Relaxed crystal structures

BaTmCuFeO5 (P4mm), relaxed in r2SCAN:
{"group": "P4mm", "cell": {"a": 3.832, "c": 7.719}, "sites": [["Ba", "1a", 0, 0, 0], ["Tm", "1a", 0, 0, 0.4688], ["Cu", "1b", 0.5, 0.5, 0.2634], ["Fe", "1b", 0.5, 0.5, 0.7082], ["O", "1b", 0.5, 0.5, 0.9474], ["O", "2c", 0.5, 0, 0.2856], ["O", "2c", 0.5, 0, 0.6421]]}

TmCuGaO4 (R3m), relaxed in r2SCAN:
{"group": "R3m", "cell": {"a": 3.489, "c": 23.658}, "sites": [["Tm", "3a", 0, 0, 0], ["Cu", "3a", 0, 0, 0.2152], ["Ga", "3a", 0, 0, 0.7916], ["O", "3a", 0, 0, 0.2959], ["O", "3a", 0, 0, 0.7131], ["O", "3a", 0, 0, 0.1293], ["O", "3a", 0, 0, 0.8719]]}

Li2TmCuO4 (C2/m), relaxed in r2SCAN:
{"group": "C2/m", "cell": {"a": 6.433, "b": 7.937, "c": 3.372, "beta": 105.45}, "sites": [["Tm", "2a", 0, 0, 0], ["Cu", "2b", 0, 0.5, 0], ["Li", "4f", 0.25, 0.25, 0.5], ["O", "4i", 0.2356, 0, 0.6057], ["O", "4g", 0, 0.2696, 0]]}

LiTmCu2O4 (P-1), relaxed in r2SCAN:
{"group": "P-1", "cell": {"a": 3.375, "b": 5.151, "c": 5.278, "alpha": 102.26, "beta": 99.01, "gamma": 97.49}, "sites": [["Cu", "1a", 0, 0, 0], ["Cu", "1e", 0.5, 0.5, 0], ["Tm", "1f", 0.5, 0, 0.5], ["Li", "1g", 0, 0.5, 0.5], ["O", "2i", 0.4261, 0.2756, 0.2439], ["O", "2i", 0.9094, 0.7797, 0.2632]]}

TmCuO3 (R3c), relaxed in r2SCAN:
{"group": "R3c", "cell": {"a": 5.34, "c": 12.985}, "sites": [["Tm", "6a", 0, 0, 0.285], ["Cu", "6a", 0, 0, 0.0125], ["O", "18b", 0.077, 0.3471, 0.0879]]}

Li4TmCuO4 (C2/m), relaxed in r2SCAN:
{"group": "C2/m", "cell": {"a": 10.572, "b": 3.225, "c": 5.772, "beta": 94.82}, "sites": [["Li", "4i", 0.2682, 0, 0.8375], ["Li", "4i", 0.3286, 0, 0.4338], ["Tm", "2a", 0, 0, 0], ["Cu", "2c", 0, 0, 0.5], ["O", "4i", 0.1446, 0, 0.3465], ["O", "4i", 0.3746, 0, 0.1148]]}

Li3TmCuO4 (P-1), relaxed in PBEsol:
{"group": "P-1", "cell": {"a": 3.328, "b": 5.067, "c": 5.534, "alpha": 86.04, "beta": 81.27, "gamma": 88.62}, "sites": [["Li", "2i", 0.2744, 0.4906, 0.3775], ["Li", "1e", 0.5, 0.5, 0], ["Tm", "1a", 0, 0, 0], ["Cu", "1f", 0.5, 0, 0.5], ["O", "2i", 0.2111, 0.304, 0.6962], ["O", "2i", 0.4444, 0.1913, 0.1926]]}

Li3TmCuO4 (Pmm2), relaxed in r2SCAN:
{"group": "Pmm2", "cell": {"a": 3.519, "b": 4.277, "c": 6.462}, "sites": [["Li", "1a", 0, 0, 0], ["Li", "1a", 0, 0, 0.4013], ["Li", "1c", 0.5, 0, 0.6315], ["Tm", "1d", 0.5, 0.5, 0.217], ["Cu", "1b", 0, 0.5, 0.7172], ["O", "1a", 0, 0, 0.7099], ["O", "1b", 0, 0.5, 0.0034], ["O", "1b", 0, 0.5, 0.4333], ["O", "1c", 0.5, 0, 0.2556]]}

LiTmCuF6 (P312), relaxed in r2SCAN:
{"group": "P312", "cell": {"a": 5.073, "c": 4.79}, "sites": [["Tm", "1a", 0, 0, 0], ["Li", "1d", "1/3", "2/3", 0.5], ["Cu", "1f", "2/3", "1/3", 0.5], ["F", "6l", 0.3414, 0.0002, 0.2656]]}

Tm2CuNiO6 (R3), relaxed in r2SCAN:
{"group": "R3", "cell": {"a": 5.326, "c": 12.786}, "sites": [["Tm", "3a", 0, 0, 0.285], ["Tm", "3a", 0, 0, 0.7859], ["Cu", "3a", 0, 0, 0.0178], ["Ni", "3a", 0, 0, 0.5143], ["O", "9b", 0.0828, 0.3558, 0.0929], ["O", "9b", 0.6636, 0.9253, 0.5905]]}

TmCuNiMnO6 (R3), relaxed in r2SCAN:
{"group": "R3", "cell": {"a": 5.098, "c": 13.706}, "sites": [["Tm", "3a", 0, 0, 0.292], ["Ni", "3a", 0, 0, 0.8144], ["Cu", "3a", 0, 0, 0.0202], ["Mn", "3a", 0, 0, 0.506], ["O", "9b", 0.0389, 0.3598, 0.0856], ["O", "9b", 0.6584, 0.9286, 0.5768]]}
